Relaxed surfaces of AlNa2KF6 (R3)

Miller indices refer to the conventional cell with roughly a = 5.7 Å, c = 13.6 Å. A slab's termination, or an adsorbate's site, needn't be the most stable one. Unless it was free, the lattice is the bulk crystal's, which may come from another functional.

A (10-11) slab (6 Al, 36 F, 6 K and 12 Na atoms), relaxed in r2SCAN with the first 26 atoms held:
60
Lattice="5.6727 0 0 0 9.6477 0 0 0 29.423" pbc="T T F"
F 0.271 1.657 12.018
F 3.108 6.481 12.018
K 2.836 1.555 12.2
K 0 6.379 12.2
F 4.64 3.763 12.401
F 1.804 8.587 12.401
Na 2.836 4.732 13.347
Na 0 9.556 13.347
F 3.94 0.798 14.398
F 1.104 5.622 14.398
Na 0 3.375 14.598
Na 2.836 8.199 14.598
F 2.42 2.947 14.661
F 5.257 7.771 14.661
F 1.461 0.638 14.84
F 4.298 5.462 14.84
Al 2.836 1.489 15.658
Al 0 6.313 15.658
F 4.285 2.34 16.344
F 1.449 7.164 16.344
F 0.271 4.813 16.639
F 3.108 9.637 16.639
K 2.836 4.711 16.821
K 0 9.535 16.821
F 1.804 2.095 17.022
F 4.64 6.919 17.022
F 5.075 9.477 8.264
Na 3.379 1.13 8.679
Na 5.499 7.409 8.67
F 3.671 7.077 9.682
F 1.193 2.482 9.79
F 5.365 4.687 10.105
F 2.46 9.471 10.096
Na 0.262 0.307 10.189
F 4.303 2.405 10.204
Na 3.093 4.846 10.32
F 1.281 7.279 10.263
Al 0.061 3.185 10.997
Al 2.797 7.951 10.986
F 4.321 8.727 11.636
F 1.489 3.969 11.804
Na 0.027 3.064 17.941
Na 2.817 7.924 17.974
F 4.084 4.108 19.015
Na 0.07 6.068 19.092
F 2.476 6.131 19.118
F 0.783 8.393 19.23
F 5.198 1.461 19.432
Na 2.871 1.854 19.408
F 1.546 3.833 19.394
F 4.037 8.982 19.502
Al 5.587 9.57 20.189
Al 2.901 4.777 20.251
F 1.449 0.63 20.732
F 4.277 5.72 20.915
F 3.197 3.308 21.238
F 1.722 5.443 21.414
K 2.734 7.88 21.5
K 0.125 3.39 21.555
F 5.108 9.131 21.769

A (10-11) slab (3 Al, 18 F, 3 K and 6 Na atoms), relaxed in r2SCAN with the first 10 atoms held:
30
Lattice="5.5959 0 0 -2.7207 4.8901 0 0 0 28.4772" pbc="T T F"
Na -2.641 4.843 12.401
F 1.31 3.801 13.453
Na 2.687 1.71 13.652
F -1.314 3.58 13.716
F 0.19 1.583 13.894
Al 0.154 3.2 14.713
F 0.155 4.88 15.398
F 1.584 2.673 15.693
K -2.623 4.833 15.876
F -0.892 2.617 16.076
Na 0.156 3.132 7.768
F 1.532 1.734 8.601
F 4.127 2.155 8.709
F 0.464 4.748 9.082
Na -0.08 0.21 9.422
Al 2.855 1.499 9.826
F 2.665 3.145 10.541
F 1.582 0.8 10.922
F 4.135 1.074 11.039
K 0.029 3.213 11.398
Na 2.929 1.586 17.197
F 4.285 0.146 18.092
F 1.254 0.562 18.182
F 3.178 3.172 18.626
Na -0.052 3.504 18.973
Al 2.864 4.818 19.36
F -0.243 1.567 20.002
F 1.607 4.123 20.434
F -1.432 4.462 20.542
K 2.808 1.701 20.804

A (0001) slab (6 Al, 36 F, 6 K and 12 Na atoms), relaxed in r2SCAN with the first 22 atoms held:
60
Lattice="5.6727 0 0 0 9.8255 0 0 0 29.1722" pbc="T T F"
Na 0 3.275 12.317
Na 2.836 8.188 12.317
F 5.402 1.431 13.512
K 2.836 1.638 13.478
F 1.732 3.962 13.512
F 4.212 4.432 13.512
F 2.565 6.344 13.512
K 0 6.55 13.478
F 4.569 8.875 13.512
F 1.375 9.345 13.512
Al 0 0 14.589
Al 2.836 4.913 14.589
F 4.224 0.356 15.622
F 1.033 1.077 15.622
F 3.252 3.48 15.622
F 1.387 5.269 15.622
F 3.869 5.99 15.622
F 0.416 8.393 15.622
Na 0 3.275 16.003
Na 2.836 8.188 16.003
Na 2.836 1.638 16.855
Na 0 6.55 16.855
K 0.039 3.969 8.08
F 2.19 0.642 8.562
F 4.316 2.021 8.762
K 2.912 8.029 8.846
F 1.314 6.027 8.941
Na 0.092 0.479 9.026
F 5.523 8.122 8.955
F 4.38 5.788 9.186
F 2.03 3.124 9.271
Al 2.909 1.689 9.859
Al 0.039 6.656 10.034
F 3.82 0.243 10.543
Na 2.711 4.842 10.597
F 1.449 1.236 10.923
F 1.267 7.65 10.968
F 0.367 5.232 11.115
F 3.633 2.719 11.169
F 4.467 7.309 11.169
Na 5.671 9.471 11.633
K 5.656 9.821 17.935
F 4.13 7.79 18.038
F 4.559 2.298 18.122
F 1.382 2.763 18.1
K 2.835 4.947 18.14
F 5.406 4.724 18.152
F 2.491 9.692 18.224
F 1.636 7.26 18.275
Al 0.015 3.25 19.236
Al 2.843 8.228 19.284
Na 2.815 1.838 19.775
Na 0.035 6.312 19.944
F 0.495 1.752 20.18
F 4.251 3.541 20.221
F 1.089 4.29 20.181
F 3.46 6.857 20.212
F 3.867 9.424 20.224
F 1.422 8.517 20.381
Na 0.001 9.819 21.272

A (01-12) slab (3 Al, 18 F, 3 K and 6 Na atoms), relaxed in r2SCAN with the first 10 atoms held:
30
Lattice="5.5959 0 0 0 5.6727 0 0 0 26.0597" pbc="T T F"
F 0.001 0.416 11.763
K 2.818 0 12.002
F 2.911 2.565 12.189
Na 5.408 2.836 12.152
F 1.407 3.869 13.712
F 4.03 4.212 13.739
Na 0.079 0 13.978
Al 2.875 2.836 13.98
F 4.305 1.732 14.12
F 1.829 1.387 14.296
F 2.849 3.306 7.82
K 5.485 2.778 7.929
F 0.094 5.329 8.218
Na 2.602 5.39 8.436
F 4.142 0.992 9.717
F 1.168 1.318 9.743
Na 2.799 2.779 9.944
Al 0.005 5.628 9.994
F 1.402 4.5 10.243
F 4.52 4.212 10.336
F 2.863 3.231 15.775
K 0.097 2.817 16.03
F 0.267 5.504 16.08
Na 2.747 5.575 16.077
F 4.211 1.034 17.597
Al 0.057 5.642 17.802
Na 2.854 2.835 18.13
F 1.467 4.602 18.071
F 1.019 1.374 18.187
F 4.585 4.336 18.221

A (10-14) slab (4 Al, 24 F, 4 K and 8 Na atoms), relaxed in r2SCAN with the first 16 atoms held:
40
Lattice="5.6727 0 0 0 7.9684 0 0 0 26.842" pbc="T T F"
F 3.108 1.923 11.934
K 0 1.734 12.023
Al 2.836 3.713 12.005
F 2.42 5.479 12.038
Na 2.836 7.695 12.002
Na 0 5.864 12.234
F 4.285 4.009 13.057
F 1.104 7.81 13.375
F 1.804 3.416 13.467
F 4.298 7.424 13.642
F 0.271 5.853 14.731
F 5.257 1.441 14.835
Na 0 3.657 14.799
K 2.836 5.664 14.821
Al 0 7.643 14.802
Na 2.836 1.826 15.032
F 1.29 0.058 8.024
F 4.292 7.611 8.102
F 0.229 5.881 9.127
K 2.804 5.866 9.146
Na 2.957 1.083 9.211
Al 0.008 7.707 9.184
Na 5.636 3.702 9.319
F 5.289 1.539 9.39
F 1.339 7.85 10.455
F 3.911 3.956 10.57
F 4.53 7.406 10.631
F 1.438 3.524 10.87
F 1.441 7.966 15.884
F 1.543 3.435 16.337
F 4.059 3.784 16.307
F 4.678 7.376 16.319
Na 2.865 7.573 17.48
K 5.66 1.742 17.645
F 3.035 1.802 17.576
Na 0.118 4.933 17.639
F 2.448 5.452 17.552
Al 2.814 3.642 17.674
F 1.5 3.48 18.831
F 4.17 3.862 18.765
